Relaxed point defects in Ti3GeO8 (C222)

Each is one defect in a periodic cell, named by the atoms that it adds and removes. Nearby atoms may have rearranged, and its site needn't be the most stable one. Unless it was free, the lattice is the bulk crystal's, which may come from another functional.

Ti in place of one O atom (Ge6O47Ti19, charge +4), loosely relaxed in r2SCAN:
72
Lattice="0 -9.5649 0 0 0 -10.5933 7.9446 -4.7824 -5.2967" pbc="T T T"
Ti 6.738 -11.884 -14.513
O 6.695 -4.337 -14.51
O 6.711 -9.933 -14.386
O 7.933 -7.545 -13.32
O 5.323 -6.629 -13.332
Ge 5.411 -4.727 -13.276
O 5.457 -12.37 -13.173
Ge 7.936 -9.415 -13.055
Ti 4.029 -11.883 -11.98
O 3.995 -9.938 -11.96
Ti 6.631 -7.11 -11.987
O 4.071 -4.376 -12.046
O 6.625 -5.162 -11.92
O 6.697 -9.118 -11.779
Ti 2.701 -4.708 -10.894
O 5.194 -7.571 -10.772
O 2.657 -2.795 -10.714
Ti 5.309 -9.614 -10.588
O 7.89 -6.777 -10.552
O 7.806 -12.447 -10.538
O 5.241 -11.527 -10.512
O 2.497 -6.642 -10.401
Ti 7.802 -4.888 -10.425
Ti 4.102 -7.256 -9.39
O 1.426 -4.358 -9.368
O 1.363 -9.904 -9.273
O 3.946 -9.139 -9.255
O 3.922 -5.187 -9.254
Ti 1.363 -2.302 -9.344
O 6.525 -4.429 -9.161
Ti 6.52 -11.98 -9.144
O 6.534 -9.978 -9.149
Ti 2.245 -5.621 -8.225
O 5.378 -6.734 -8.06
Ge 2.671 -9.556 -7.973
Ge 7.912 -9.575 -7.968
O 2.685 -1.877 -7.986
O 7.906 -11.491 -7.924
O 0.355 -6.758 -7.938
Ge 5.224 -4.856 -7.893
O 5.21 -12.554 -7.772
O 2.743 -7.506 -7.84
O 3.472 -4.749 -6.926
Ti 3.949 -11.789 -6.57
O 3.992 -9.912 -6.64
O 1.379 -9.308 -6.596
O 6.706 -9.183 -6.562
Ti 6.627 -7.187 -6.622
O 6.424 -5.186 -6.524
Ti 1.243 -7.526 -6.416
Ti 7.91 -14.321 -5.324
O 7.932 -12.355 -5.322
O 5.255 -7.593 -5.34
O 2.693 -2.839 -5.301
O 5.332 -11.475 -5.224
Ti 5.387 -9.552 -5.225
O 2.479 -6.684 -5.243
Ti 2.704 -4.771 -5.115
O 1.194 -4.416 -4.085
O 3.959 -9.141 -3.954
Ti 3.983 -7.193 -3.972
O 4.075 -5.069 -4.024
Ti 1.326 -2.38 -3.96
O 1.312 -9.948 -3.932
O 2.701 -1.887 -2.71
Ge 2.651 -9.544 -2.648
O 2.701 -7.635 -2.592
O 0.047 -2.898 -2.63
O 1.387 -5.169 -1.499
O 1.312 -9.161 -1.373
Ti 1.316 -7.187 -1.317
O 0.026 -1.921 -0.046

Ti in place of one O atom (Ge6O47Ti19, charge +6), loosely relaxed in r2SCAN:
72
Lattice="0 -9.5649 0 0 0 -10.5933 7.9446 -4.7824 -5.2967" pbc="T T T"
Ti 6.458 -12.097 -14.751
O 6.622 -10.205 -14.502
O 6.625 -4.464 -14.549
O 7.834 -7.611 -13.355
Ge 7.646 -9.387 -13.333
O 5.46 -12.435 -13.159
O 5.293 -6.703 -13.197
Ge 5.417 -4.787 -13.168
Ti 4.009 -11.934 -11.938
O 3.946 -9.96 -11.935
O 6.556 -9.151 -11.921
Ti 6.647 -7.143 -11.864
O 6.698 -5.194 -11.936
O 4.083 -4.401 -11.928
Ti 2.609 -4.788 -10.932
O 2.675 -6.704 -10.693
O 2.587 -2.86 -10.696
O 7.827 -12.353 -10.641
Ti 5.244 -9.57 -10.587
O 5.317 -7.563 -10.573
O 5.185 -11.515 -10.509
O 0.074 -7.633 -10.481
Ti 3.981 -7.169 -9.382
O 1.206 -4.486 -9.362
Ti 1.278 -2.385 -9.421
O 6.575 -4.41 -9.281
Ti 6.533 -11.966 -9.248
O 6.533 -9.985 -9.219
O 3.896 -9.058 -9.242
O 3.851 -5.088 -9.202
O 1.445 -10.11 -9.105
Ge 7.837 -9.612 -7.973
Ge 2.591 -9.291 -7.96
O 2.503 -7.44 -7.978
O 5.262 -6.656 -7.98
Ti 2.533 -4.66 -7.987
O 5.262 -12.546 -7.852
O 7.873 -11.529 -7.926
O 7.884 -7.709 -7.943
Ge 5.433 -4.817 -7.924
O 2.544 -2.8 -7.947
O 1.024 -5.415 -7.007
O 3.798 -10.109 -6.809
Ti 6.567 -7.218 -6.65
O 6.567 -9.239 -6.624
O 1.395 -9.111 -6.558
O 6.614 -5.189 -6.598
O 3.842 -4.599 -6.618
Ti 3.88 -2.425 -6.635
Ti 1.388 -7.226 -6.345
Ti 5.199 -9.594 -5.369
O 5.219 -11.595 -5.348
O 5.235 -7.679 -5.317
O 7.901 -6.768 -5.337
O 0.054 -1.967 -5.31
O 2.634 -6.694 -5.168
O 2.668 -2.872 -5.221
Ti 0.005 -0.02 -5.24
Ti 2.736 -4.75 -4.918
O 3.961 -9.238 -3.961
O 1.192 -4.447 -3.997
O 1.3 -9.967 -3.894
Ti 4.035 -7.257 -3.855
Ti 1.284 -2.389 -3.916
O 4.046 -5.124 -3.816
O 2.636 -7.717 -2.651
O 2.671 -1.944 -2.664
Ge 2.638 -9.61 -2.635
O 1.273 -5.183 -1.475
Ti 1.286 -7.239 -1.36
O 1.345 -9.216 -1.297
Ti 0.006 -0.03 -0.017

Ti in place of one O atom (Ge6O47Ti19, charge +3, atomic moments summing to 0.9 μB), loosely relaxed in r2SCAN:
72
Lattice="0 -9.5649 0 0 0 -10.5933 7.9446 -4.7824 -5.2967" pbc="T T T"
Ti 6.759 -11.895 -14.505
O 6.685 -4.349 -14.515
O 6.699 -9.934 -14.385
O 7.919 -7.526 -13.304
O 5.316 -6.618 -13.31
Ge 5.398 -4.722 -13.267
O 5.458 -12.372 -13.173
Ge 7.925 -9.394 -13.067
Ti 4.033 -11.883 -11.981
O 3.998 -9.941 -11.963
Ti 6.621 -7.096 -11.964
O 4.049 -4.369 -12.037
O 6.614 -5.146 -11.908
O 6.678 -9.103 -11.785
O 5.185 -7.572 -10.758
Ti 2.691 -4.692 -10.83
O 2.666 -2.768 -10.717
Ti 5.305 -9.608 -10.579
O 7.896 -6.75 -10.551
O 7.803 -12.412 -10.55
O 5.245 -11.523 -10.513
Ti 7.847 -4.836 -10.464
O 2.46 -6.662 -10.361
Ti 4.085 -7.262 -9.369
O 1.413 -4.303 -9.373
O 1.353 -9.899 -9.275
O 3.937 -9.163 -9.263
O 3.934 -5.196 -9.273
Ti 1.36 -2.307 -9.34
Ti 6.538 -11.982 -9.158
O 6.544 -4.419 -9.169
O 6.541 -9.969 -9.15
Ti 2.192 -5.677 -8.23
O 5.38 -6.742 -8.062
Ge 7.928 -9.576 -7.966
Ge 2.65 -9.546 -7.957
O 0.354 -6.832 -8.04
O 2.673 -1.872 -7.979
O 7.927 -11.487 -7.937
Ge 5.22 -4.856 -7.909
O 5.21 -12.552 -7.787
O 2.776 -7.572 -7.819
O 3.495 -4.781 -6.929
Ti 3.955 -11.801 -6.573
O 3.996 -9.922 -6.641
O 1.377 -9.275 -6.595
O 6.707 -9.187 -6.563
Ti 6.626 -7.19 -6.624
O 6.431 -5.191 -6.543
Ti 1.269 -7.439 -6.439
O 7.889 -12.371 -5.371
O 5.266 -7.597 -5.33
Ti 7.904 -4.762 -5.329
O 2.683 -2.847 -5.317
O 5.319 -11.478 -5.228
Ti 5.383 -9.566 -5.225
O 2.504 -6.713 -5.157
Ti 2.717 -4.795 -5.147
O 1.207 -4.414 -4.085
O 3.959 -9.141 -3.954
Ti 3.983 -7.192 -3.966
O 4.083 -5.062 -4.027
Ti 1.329 -2.385 -3.971
O 1.32 -9.942 -3.931
O 2.706 -1.89 -2.719
Ge 2.653 -9.548 -2.644
O 0.052 -2.9 -2.632
O 2.727 -7.643 -2.549
O 1.392 -5.176 -1.476
O 1.314 -9.172 -1.372
Ti 1.321 -7.185 -1.309
O 0.021 -1.925 -0.049

Ti in place of one O atom (Ge6O47Ti19, charge +5, atomic moments summing to 0.9 μB), loosely relaxed in r2SCAN:
72
Lattice="0 -9.5649 0 0 0 -10.5933 7.9446 -4.7824 -5.2967" pbc="T T T"
Ti 6.446 -12.048 -14.777
O 6.64 -4.41 -14.554
O 6.703 -10.171 -14.542
Ge 7.723 -9.368 -13.343
O 7.908 -7.576 -13.328
O 5.46 -12.392 -13.172
O 5.322 -6.648 -13.248
Ge 5.418 -4.749 -13.22
Ti 4.024 -11.902 -11.959
O 6.548 -9.129 -11.991
O 4.033 -4.376 -12.036
O 3.923 -9.959 -11.904
Ti 6.634 -7.128 -11.891
O 6.636 -5.17 -11.905
Ti 2.689 -4.722 -10.868
O 5.293 -7.609 -10.652
O 2.627 -2.823 -10.669
O 7.863 -12.425 -10.574
Ti 5.302 -9.605 -10.603
O 5.258 -11.539 -10.543
O 0.022 -7.602 -10.549
O 2.556 -6.654 -10.474
Ti 7.93 -4.845 -10.526
Ti 4.034 -7.272 -9.368
Ti 1.322 -2.308 -9.386
O 1.338 -9.938 -9.303
O 4.026 -5.101 -9.343
Ti 6.57 -11.98 -9.216
O 6.595 -9.978 -9.239
O 3.924 -9.172 -9.229
O 1.359 -4.417 -9.208
O 6.657 -4.42 -9.199
Ti 2.522 -5.532 -8.131
Ge 2.604 -9.565 -7.985
Ge 7.889 -9.59 -7.957
O 7.929 -7.688 -7.955
O 5.267 -6.716 -7.986
Ge 5.356 -4.838 -7.996
O 2.604 -1.898 -7.995
O 5.221 -12.552 -7.874
O 7.899 -11.496 -7.912
O 2.58 -7.507 -7.918
O 0.856 -5.67 -7.058
O 3.59 -4.599 -6.859
O 3.908 -9.971 -6.662
Ti 3.84 -2.395 -6.702
O 1.349 -9.224 -6.65
O 6.618 -9.209 -6.62
Ti 6.592 -7.201 -6.646
O 6.473 -5.19 -6.579
Ti 1.395 -7.361 -6.335
O 5.186 -11.589 -5.359
Ti 5.225 -9.569 -5.374
O 7.935 -6.746 -5.359
Ti 7.926 -4.784 -5.36
O 5.268 -7.65 -5.309
O 2.642 -2.876 -5.303
O 0.006 -1.991 -5.286
O 2.631 -6.72 -5.162
Ti 2.729 -4.765 -5.019
O 1.381 -9.962 -3.97
O 4.094 -5.072 -3.954
O 1.249 -4.446 -3.99
O 4.014 -9.191 -3.902
Ti 4.045 -7.242 -3.876
Ti 1.317 -2.386 -3.941
O 2.684 -1.923 -2.684
Ge 2.648 -9.573 -2.636
O 2.701 -7.665 -2.573
O 1.277 -9.174 -1.401
O 1.309 -5.16 -1.418
Ti 1.311 -7.187 -1.322

Ge in place of one O atom (Ge7O47Ti18, charge +2), loosely relaxed in r2SCAN:
72
Lattice="0 -9.5649 0 0 0 -10.5933 7.9446 -4.7824 -5.2967" pbc="T T T"
Ti 6.696 -11.946 -14.548
O 6.705 -9.98 -14.544
O 6.662 -4.42 -14.543
O 5.349 -12.422 -13.264
O 7.907 -7.535 -13.34
O 5.284 -6.678 -13.257
Ge 5.402 -4.755 -13.221
Ti 4.041 -11.933 -11.954
O 3.971 -9.896 -11.971
Ti 6.655 -7.157 -11.976
O 4.074 -4.361 -11.962
O 6.641 -5.179 -11.928
O 6.717 -9.154 -11.781
Ti 2.725 -4.755 -10.692
O 5.345 -11.484 -10.594
Ti 5.126 -9.508 -10.588
O 5.216 -7.584 -10.639
O 7.937 -6.801 -10.581
O 2.628 -6.724 -10.617
Ti 7.926 -4.816 -10.567
O 2.75 -2.752 -10.646
O 1.337 -4.27 -9.504
O 6.791 -9.945 -9.396
Ti 1.371 -2.324 -9.37
O 1.397 -9.902 -9.312
Ti 3.951 -7.139 -9.289
O 3.967 -5.179 -9.263
Ti 6.554 -12.067 -9.207
O 4.018 -9.201 -9.167
O 6.562 -4.455 -9.224
Ge 0.191 -4.704 -8.142
O 2.657 -7.671 -7.951
O 5.303 -6.72 -7.963
O 5.254 -12.479 -7.914
O 7.854 -11.47 -7.9
Ge 2.641 -9.572 -7.942
O 0.027 -6.899 -7.897
Ge 5.265 -4.834 -7.937
O 2.636 -1.898 -7.949
O 6.618 -9.193 -6.676
O 3.885 -4.435 -6.724
Ti 3.945 -11.919 -6.622
O 3.943 -9.956 -6.618
O 1.342 -9.22 -6.621
Ti 1.321 -7.294 -6.635
Ti 6.621 -7.17 -6.629
O 6.551 -5.177 -6.623
Ge 0.134 -5.242 -5.533
O 2.696 -6.641 -5.356
Ti 7.943 -14.329 -5.313
O 5.293 -11.532 -5.304
Ti 5.321 -9.616 -5.303
O 5.331 -7.62 -5.298
O 2.665 -2.838 -5.276
Ti 2.929 -4.767 -5.193
O 0.01 -7.707 -5.15
O 1.229 -4.457 -4.134
O 1.34 -9.977 -3.96
O 3.984 -9.175 -3.954
Ti 4.013 -7.223 -3.984
Ti 1.341 -2.349 -3.963
O 4.084 -5.096 -3.92
Ge 2.64 -9.551 -2.672
O 2.626 -7.649 -2.721
O 2.694 -1.889 -2.673
Ge 0.002 -4.798 -2.585
O 0.066 -2.921 -2.644
O 1.417 -5.176 -1.487
O 1.332 -9.161 -1.396
Ti 1.332 -7.183 -1.349
O 0.043 -1.932 -0.079
O 0.018 -7.592 -0.026

Ge in place of one O atom (Ge7O47Ti18, charge +4), loosely relaxed in r2SCAN:
72
Lattice="0 -9.5649 0 0 0 -10.5933 7.9446 -4.7824 -5.2967" pbc="T T T"
Ti 6.402 -12.006 -14.661
O 6.593 -4.38 -14.565
O 6.725 -10.156 -14.38
O 5.334 -6.648 -13.261
Ge 7.878 -9.403 -13.189
Ge 5.343 -4.763 -13.214
O 5.376 -12.423 -13.141
Ti 3.964 -11.945 -11.919
O 3.9 -9.971 -11.888
O 6.581 -9.107 -11.908
Ti 6.606 -7.113 -11.856
O 6.627 -5.149 -11.92
O 3.991 -4.428 -11.942
O 5.18 -7.554 -10.673
O 7.829 -12.373 -10.636
O 5.23 -11.5 -10.553
Ti 5.266 -9.558 -10.574
Ti 2.671 -4.769 -10.647
O 2.624 -2.864 -10.616
O 7.868 -6.732 -10.501
Ti 7.92 -4.784 -10.535
O 0.046 -1.894 -10.54
O 2.35 -6.844 -10.313
Ti 6.543 -11.932 -9.265
O 3.979 -5.199 -9.287
Ti 1.319 -2.489 -9.285
O 6.598 -9.933 -9.216
O 1.366 -9.341 -9.25
O 4.003 -9.115 -9.175
Ti 4.095 -7.163 -9.238
O 1.27 -4.36 -9.239
O 6.601 -4.372 -9.202
Ge 1.101 -7.481 -9.052
O 5.363 -6.7 -7.951
Ge 5.256 -4.773 -7.96
O 2.576 -1.792 -8.041
O 5.24 -12.435 -7.931
Ge 2.687 -9.509 -7.89
O 0.002 -2.79 -7.903
O 2.713 -7.578 -7.841
O 1.105 -5.395 -6.762
O 3.878 -4.411 -6.712
Ti 3.864 -2.411 -6.696
O 3.971 -9.952 -6.624
O 6.693 -9.213 -6.57
O 1.379 -9.149 -6.571
Ti 6.65 -7.201 -6.614
O 6.527 -5.177 -6.62
Ti 1.381 -7.206 -6.351
O 7.847 -12.362 -5.413
Ti 7.871 -4.793 -5.42
O 2.555 -2.834 -5.377
O 5.16 -11.562 -5.298
Ti 5.272 -9.566 -5.335
O 5.318 -7.635 -5.295
O 2.652 -6.735 -5.161
Ti 2.713 -4.759 -5.2
O 1.367 -9.95 -3.956
O 4.014 -5.101 -3.952
O 1.282 -4.4 -3.988
Ti 1.318 -2.387 -3.963
O 4.026 -9.179 -3.907
Ti 4.058 -7.206 -3.905
O 0.012 -6.694 -2.719
Ge 0.008 -4.787 -2.659
O 2.695 -1.935 -2.691
Ge 2.666 -9.592 -2.647
O 2.737 -7.67 -2.575
O 0.043 -2.892 -2.584
Ti 1.293 -7.194 -1.474
O 1.279 -9.185 -1.415
O 1.361 -5.224 -1.378

Ge in place of one O atom (Ge7O47Ti18, charge +6), loosely relaxed in r2SCAN:
72
Lattice="0 -9.5649 0 0 0 -10.5933 7.9446 -4.7824 -5.2967" pbc="T T T"
Ti 6.293 -11.971 -14.67
O 6.489 -10.061 -14.533
O 6.594 -4.326 -14.548
Ge 7.731 -9.511 -13.397
O 7.863 -7.663 -13.321
O 5.348 -6.665 -13.222
O 5.372 -12.406 -13.111
Ge 5.424 -4.762 -13.144
Ti 3.965 -11.921 -11.905
O 3.984 -9.928 -11.94
Ti 6.71 -7.139 -11.894
O 6.744 -5.165 -11.941
O 4.076 -4.421 -11.883
O 6.833 -9.237 -11.846
O 5.32 -7.598 -10.683
Ti 2.749 -4.775 -10.662
Ti 5.338 -9.584 -10.599
O 2.628 -2.884 -10.596
O 7.88 -12.351 -10.514
O 5.24 -11.502 -10.536
O 0.024 -7.404 -10.452
O 7.919 -6.729 -10.508
O 0.087 -1.816 -10.523
O 2.509 -6.824 -10.406
Ti 7.88 -4.798 -10.413
Ti 4.231 -7.172 -9.268
O 3.996 -5.221 -9.251
Ti 1.32 -2.541 -9.284
Ti 6.499 -11.924 -9.2
O 6.586 -9.939 -9.174
O 4.002 -9.091 -9.233
Ge 1.338 -7.416 -9.167
O 1.287 -4.452 -9.187
O 6.554 -4.382 -9.176
O 1.308 -9.228 -9.126
O 2.485 -1.765 -8.039
O 5.173 -12.448 -7.926
O 7.868 -11.475 -7.893
Ge 7.944 -9.554 -7.929
Ge 2.711 -9.48 -7.927
O 2.693 -7.504 -7.887
O 5.394 -6.692 -7.912
O 0.355 -6.544 -7.853
Ge 5.209 -4.768 -7.902
O 3.984 -9.96 -6.714
O 3.785 -4.407 -6.693
Ti 3.796 -2.398 -6.703
O 6.692 -9.156 -6.556
Ti 6.681 -7.182 -6.581
O 6.518 -5.096 -6.577
O 1.483 -9.143 -6.446
Ti 1.379 -7.35 -6.28
Ti 5.215 -9.513 -5.373
Ti 7.846 -4.749 -5.377
O 5.123 -11.583 -5.343
O 5.307 -7.588 -5.292
O 2.578 -2.777 -5.306
O 2.646 -6.583 -5.216
Ti 2.836 -4.676 -5.023
O 3.928 -9.126 -3.978
O 1.258 -4.403 -3.999
Ti 4.068 -7.173 -3.905
Ti 1.315 -2.365 -3.915
O 1.307 -9.935 -3.85
O 4.082 -5.059 -3.842
Ge 2.663 -9.553 -2.615
O 2.701 -7.623 -2.617
O 0.059 -2.88 -2.557
O 2.688 -1.9 -2.641
Ti 1.316 -7.145 -1.497
O 1.393 -5.191 -1.384
O 1.306 -9.103 -1.317

Ge in place of one O atom (Ge7O47Ti18, charge +3, atomic moments summing to 0.9 μB), loosely relaxed in r2SCAN:
72
Lattice="0 -9.5649 0 0 0 -10.5933 7.9446 -4.7824 -5.2967" pbc="T T T"
O 6.587 -9.96 -14.671
Ti 6.629 -11.956 -14.608
O 6.679 -4.375 -14.506
Ge 7.845 -9.47 -13.544
O 7.893 -7.632 -13.318
O 5.395 -12.411 -13.191
O 5.312 -6.679 -13.244
Ge 5.387 -4.753 -13.207
O 3.983 -9.911 -11.984
O 4.015 -4.382 -11.975
O 6.816 -9.254 -11.908
Ti 6.651 -7.107 -11.923
O 6.627 -5.169 -11.897
Ti 4.001 -2.409 -11.939
O 5.326 -7.653 -10.654
Ti 5.149 -9.576 -10.614
O 0.034 -7.602 -10.575
O 2.691 -6.757 -10.638
Ti 2.709 -4.797 -10.62
O 2.653 -2.83 -10.646
O 7.93 -12.308 -10.546
O 5.272 -11.514 -10.547
O 6.867 -9.92 -9.465
O 1.391 -9.955 -9.325
Ti 4.008 -7.165 -9.302
O 4.042 -5.193 -9.303
Ti 1.362 -2.359 -9.342
Ti 6.574 -12.056 -9.203
O 4.044 -9.238 -9.209
O 1.41 -4.373 -9.197
O 6.632 -4.413 -9.217
Ge 2.639 -9.586 -7.991
O 2.699 -7.69 -8.012
O 5.331 -6.71 -7.984
O 2.631 -1.922 -7.969
O 5.255 -12.483 -7.911
O 7.862 -11.454 -7.889
O 0.13 -6.51 -7.948
Ge 5.292 -4.824 -7.948
O 6.539 -9.185 -6.751
O 1.32 -9.186 -6.694
Ti 1.385 -7.271 -6.673
O 3.881 -4.463 -6.744
O 3.883 -9.986 -6.636
Ti 6.616 -7.171 -6.629
O 6.554 -5.174 -6.609
Ti 3.916 -2.403 -6.64
Ge 0.247 -5.16 -5.462
Ti 5.216 -9.585 -5.389
O 2.701 -6.682 -5.352
O 5.271 -11.569 -5.306
Ti 0.038 -9.516 -5.282
O 5.299 -7.627 -5.32
O 7.94 -6.749 -5.32
O 2.625 -2.875 -5.294
O 0.021 -1.967 -5.289
Ti 2.92 -4.786 -5.209
O 1.36 -9.945 -3.976
O 3.963 -9.164 -3.963
Ti 4.017 -7.219 -3.96
O 1.307 -4.464 -3.954
O 4.108 -5.111 -3.935
Ti 1.341 -2.346 -3.946
Ge 2.644 -9.54 -2.67
O 2.625 -7.635 -2.697
O 2.695 -1.881 -2.671
O 0.067 -2.895 -2.622
Ge 0.015 -4.784 -2.544
O 1.33 -9.174 -1.386
Ti 1.331 -7.182 -1.326
O 1.306 -5.175 -1.303
Ti 0.002 -0.002 -0.028

Ge in place of one O atom (Ge7O47Ti18, charge +5, atomic moments summing to 0.7 μB), loosely relaxed in r2SCAN:
72
Lattice="0 -9.5649 0 0 0 -10.5933 7.9446 -4.7824 -5.2967" pbc="T T T"
Ti 6.331 -12.017 -14.679
O 6.61 -4.369 -14.552
O 6.739 -10.213 -14.375
Ge 7.857 -9.413 -13.199
O 5.346 -6.644 -13.248
Ge 5.361 -4.762 -13.193
O 5.379 -12.421 -13.127
Ti 3.958 -11.936 -11.917
O 3.876 -9.958 -11.867
O 6.566 -9.107 -11.915
Ti 6.636 -7.111 -11.858
O 6.645 -5.147 -11.913
O 4.001 -4.425 -11.94
O 5.214 -7.546 -10.665
Ti 2.685 -4.762 -10.663
O 7.834 -12.377 -10.597
O 5.225 -11.492 -10.555
Ti 5.268 -9.557 -10.575
O 2.625 -2.863 -10.619
O 7.88 -6.731 -10.497
Ti 7.912 -4.783 -10.506
O 0.05 -1.882 -10.546
O 2.436 -6.849 -10.397
Ti 6.519 -11.933 -9.261
Ti 4.147 -7.154 -9.252
O 3.976 -5.199 -9.286
O 1.261 -4.38 -9.256
Ti 1.319 -2.516 -9.292
O 6.591 -9.934 -9.215
O 1.372 -9.348 -9.25
Ge 1.23 -7.52 -9.193
O 6.589 -4.379 -9.19
O 4.001 -9.085 -9.147
O 7.914 -11.481 -7.985
Ge 7.943 -9.568 -7.957
Ge 5.232 -4.767 -7.956
O 2.556 -1.793 -8.046
O 5.213 -12.435 -7.937
Ge 2.674 -9.517 -7.883
O 2.622 -7.526 -7.895
O 5.347 -6.699 -7.915
O 0.002 -2.806 -7.91
O 1.052 -5.477 -6.816
O 3.85 -4.412 -6.715
Ti 3.829 -2.422 -6.711
O 3.956 -9.942 -6.623
O 6.692 -9.21 -6.564
O 1.383 -9.136 -6.567
Ti 6.655 -7.214 -6.612
O 6.506 -5.148 -6.609
Ti 1.395 -7.219 -6.294
Ti 7.841 -4.807 -5.431
O 2.552 -2.836 -5.368
O 7.905 -12.307 -5.311
O 5.131 -11.57 -5.319
Ti 5.251 -9.566 -5.344
O 5.332 -7.64 -5.285
O 2.686 -6.728 -5.154
Ti 2.739 -4.757 -5.163
O 1.276 -4.412 -3.992
Ti 1.32 -2.39 -3.959
O 1.371 -9.948 -3.949
O 4.048 -9.183 -3.889
Ti 4.092 -7.209 -3.896
O 4.041 -5.086 -3.94
O 2.694 -1.932 -2.687
Ge 2.661 -9.591 -2.641
O 2.732 -7.667 -2.604
O 0.036 -2.892 -2.587
Ti 1.31 -7.174 -1.527
O 1.256 -9.152 -1.41
O 1.366 -5.219 -1.393
